Relaxed structures from a DFT study of interstitial F at the prismatic ⟨a⟩ edge dislocation in Co (P63/mmc)

They can include metastable forms and reference structures, such as a clean host or a free molecule. Learned potentials proposed many of the starting structures, and made any amorphous part.

The defect in the perfect supercell (Co256F, net moment 424.2 μB), relaxed in RPBE with the first 40 atoms held:
257
Lattice="20.1267 0 0 10.0633 17.4302 0 0 0 8.156" pbc="T T T"
Co 11.321 3.631 0
Co 11.321 7.989 0
Co 7.548 10.168 0
Co 15.095 10.168 0
Co 18.869 12.346 0
Co 21.385 12.346 0
Co 23.9 12.346 0
Co 20.127 14.525 0
Co 22.643 14.525 0
Co 21.385 16.704 0
Co 11.321 0.726 2.039
Co 11.321 5.084 2.039
Co 10.063 7.263 2.039
Co 12.579 7.263 2.039
Co 8.805 9.441 2.039
Co 11.321 9.441 2.039
Co 13.837 9.441 2.039
Co 17.611 11.62 2.039
Co 25.158 11.62 2.039
Co 21.385 13.799 2.039
Co 11.321 3.631 4.078
Co 11.321 7.989 4.078
Co 7.548 10.168 4.078
Co 15.095 10.168 4.078
Co 18.869 12.346 4.078
Co 21.385 12.346 4.078
Co 23.9 12.346 4.078
Co 20.127 14.525 4.078
Co 22.643 14.525 4.078
Co 21.385 16.704 4.078
Co 11.321 0.726 6.117
Co 11.321 5.084 6.117
Co 10.063 7.263 6.117
Co 12.579 7.263 6.117
Co 8.805 9.441 6.117
Co 11.321 9.441 6.117
Co 13.837 9.441 6.117
Co 17.611 11.62 6.117
Co 25.158 11.62 6.117
Co 21.385 13.799 6.117
Co 2.526 1.448 0.002
Co 20.119 1.448 0.005
Co 10.069 1.454 0
Co 12.577 1.454 0
Co 6.316 3.64 0.008
Co 8.818 3.637 0.002
Co 13.827 3.637 0.002
Co 16.329 3.64 0.008
Co 21.386 3.642 0.002
Co 3.824 3.66 0.038
Co 18.822 3.659 0.039
Co 5.053 5.828 0.008
Co 7.561 5.818 0.002
Co 10.07 5.814 0.001
Co 12.576 5.814 0.001
Co 15.085 5.818 0.002
Co 17.594 5.828 0.008
Co 6.301 7.997 0.002
Co 8.812 7.992 0.001
Co 13.834 7.992 0.001
Co 16.344 7.997 0.002
Co 10.066 10.163 0.001
Co 12.58 10.163 0.001
Co 17.609 10.171 0
Co 25.163 10.172 0
Co 8.806 12.335 0.002
Co 11.323 12.334 0.002
Co 13.84 12.335 0.002
Co 16.355 12.343 0
Co 26.417 12.344 0
Co 10.059 14.5 0.008
Co 12.586 14.501 0.008
Co 17.615 14.523 -0.001
Co 25.157 14.523 -0.001
Co 11.322 16.649 0.039
Co 23.898 16.704 -0.001
Co 26.413 16.702 -0.001
Co 1.257 0.715 2.037
Co 3.82 0.698 2
Co 6.313 0.717 2.031
Co 8.816 0.72 2.038
Co 13.824 0.72 2.037
Co 16.327 0.717 2.031
Co 18.819 0.697 2.001
Co 2.524 2.909 2.034
Co 7.558 2.901 2.04
Co 10.065 2.903 2.039
Co 12.573 2.904 2.039
Co 15.08 2.901 2.04
Co 20.116 2.91 2.037
Co 3.776 5.102 2.05
Co 6.293 5.085 2.04
Co 8.808 5.084 2.04
Co 13.832 5.084 2.04
Co 16.347 5.085 2.04
Co 21.384 5.138 2
Co 5.034 7.274 2.04
Co 7.549 7.264 2.04
Co 15.091 7.264 2.04
Co 17.605 7.274 2.04
Co 20.12 7.286 2.031
Co 22.646 7.287 2.031
Co 6.289 9.444 2.039
Co 16.351 9.444 2.039
Co 18.866 9.453 2.037
Co 21.383 9.453 2.037
Co 23.9 9.453 2.037
Co 7.543 11.616 2.039
Co 10.061 11.616 2.04
Co 12.579 11.616 2.04
Co 15.097 11.617 2.039
Co 20.126 11.624 2.038
Co 22.64 11.624 2.038
Co 8.795 13.788 2.04
Co 11.319 13.793 2.04
Co 13.844 13.789 2.04
Co 16.361 13.791 2.038
Co 18.872 13.796 2.038
Co 23.894 13.795 2.038
Co 26.404 13.79 2.037
Co 15.112 15.96 2.031
Co 17.62 15.97 2.037
Co 20.129 15.973 2.038
Co 22.636 15.974 2.038
Co 25.145 15.97 2.037
Co 27.653 15.959 2.031
Co 5.049 2.898 2.05
Co 17.59 2.898 2.05
Co 18.863 5.102 2.051
Co 10.047 15.963 2.05
Co 12.592 15.964 2.051
Co 2.728 1.336 3.955
Co 19.917 1.331 3.956
Co 21.39 3.873 3.955
Co 5.098 1.451 4.083
Co 7.579 1.454 4.076
Co 10.072 1.454 4.077
Co 12.574 1.454 4.078
Co 15.067 1.454 4.077
Co 17.548 1.451 4.084
Co 6.321 3.643 4.079
Co 8.821 3.638 4.078
Co 13.824 3.639 4.078
Co 16.326 3.643 4.08
Co 3.822 3.659 4.065
Co 18.826 3.657 4.066
Co 5.058 5.831 4.079
Co 7.564 5.819 4.078
Co 10.07 5.815 4.078
Co 12.576 5.815 4.078
Co 15.083 5.819 4.078
Co 17.59 5.83 4.079
Co 20.099 5.866 4.083
Co 22.675 5.868 4.083
Co 6.304 7.999 4.078
Co 8.812 7.993 4.078
Co 13.833 7.992 4.078
Co 16.342 7.999 4.078
Co 18.855 8.014 4.076
Co 21.386 8.013 4.074
Co 23.918 8.015 4.076
Co 10.066 10.162 4.078
Co 12.58 10.162 4.078
Co 17.608 10.173 4.077
Co 20.127 10.177 4.077
Co 22.646 10.177 4.077
Co 25.164 10.174 4.077
Co 8.805 12.332 4.078
Co 11.323 12.331 4.078
Co 13.84 12.333 4.078
Co 16.357 12.341 4.077
Co 26.415 12.341 4.078
Co 10.06 14.496 4.08
Co 12.586 14.497 4.079
Co 15.11 14.501 4.076
Co 17.619 14.52 4.077
Co 25.152 14.519 4.077
Co 27.662 14.5 4.077
Co 28.899 16.65 4.084
Co 11.322 16.654 4.066
Co 13.872 16.652 4.083
Co 16.375 16.693 4.074
Co 18.879 16.701 4.077
Co 23.893 16.701 4.077
Co 26.397 16.693 4.074
F 1.258 2.179 5.098
Co 3.816 0.7 6.13
Co 6.317 0.715 6.115
Co 8.818 0.719 6.117
Co 13.821 0.719 6.118
Co 16.322 0.714 6.116
Co 18.821 0.699 6.13
Co 5.095 2.906 6.111
Co 7.575 2.903 6.118
Co 10.068 2.903 6.117
Co 12.571 2.904 6.118
Co 15.063 2.904 6.119
Co 17.544 2.906 6.112
Co 3.807 5.138 6.111
Co 6.309 5.095 6.121
Co 8.813 5.086 6.118
Co 13.827 5.086 6.118
Co 16.331 5.094 6.121
Co 18.833 5.136 6.112
Co 21.384 5.133 6.129
Co 5.044 7.287 6.118
Co 7.553 7.268 6.118
Co 15.087 7.268 6.118
Co 17.596 7.287 6.119
Co 20.12 7.291 6.115
Co 22.646 7.292 6.115
Co 6.29 9.446 6.117
Co 16.349 9.447 6.118
Co 18.865 9.455 6.117
Co 21.383 9.456 6.117
Co 23.901 9.456 6.117
Co 7.542 11.614 6.118
Co 10.06 11.61 6.118
Co 12.579 11.61 6.118
Co 15.098 11.614 6.118
Co 20.126 11.625 6.117
Co 22.64 11.625 6.117
Co 8.788 13.772 6.119
Co 11.319 13.774 6.121
Co 13.85 13.774 6.119
Co 16.363 13.789 6.117
Co 18.873 13.795 6.117
Co 23.893 13.795 6.117
Co 26.402 13.789 6.117
Co 10.031 15.919 6.112
Co 12.607 15.921 6.112
Co 15.116 15.957 6.116
Co 17.623 15.968 6.117
Co 20.13 15.973 6.117
Co 22.636 15.973 6.117
Co 25.142 15.968 6.117
Co 27.648 15.957 6.116
Co 1.252 0.484 6.24
Co 2.726 3.026 6.239
Co 19.914 3.021 6.24
Co 5.052 1.459 8.145
Co 17.594 1.46 8.145
Co 20.113 5.824 8.144
Co 22.659 5.824 8.145
Co 13.842 16.686 8.144
Co 28.93 16.686 8.145
Co 7.562 1.456 8.155
Co 15.084 1.456 8.155
Co 18.862 7.999 8.155
Co 21.386 7.995 8.155
Co 23.911 7.999 8.155
Co 20.127 10.172 8.155
Co 22.645 10.172 8.155
Co 15.1 14.514 8.155
Co 27.672 14.514 8.155
Co 16.359 16.702 8.155
Co 18.874 16.703 8.155
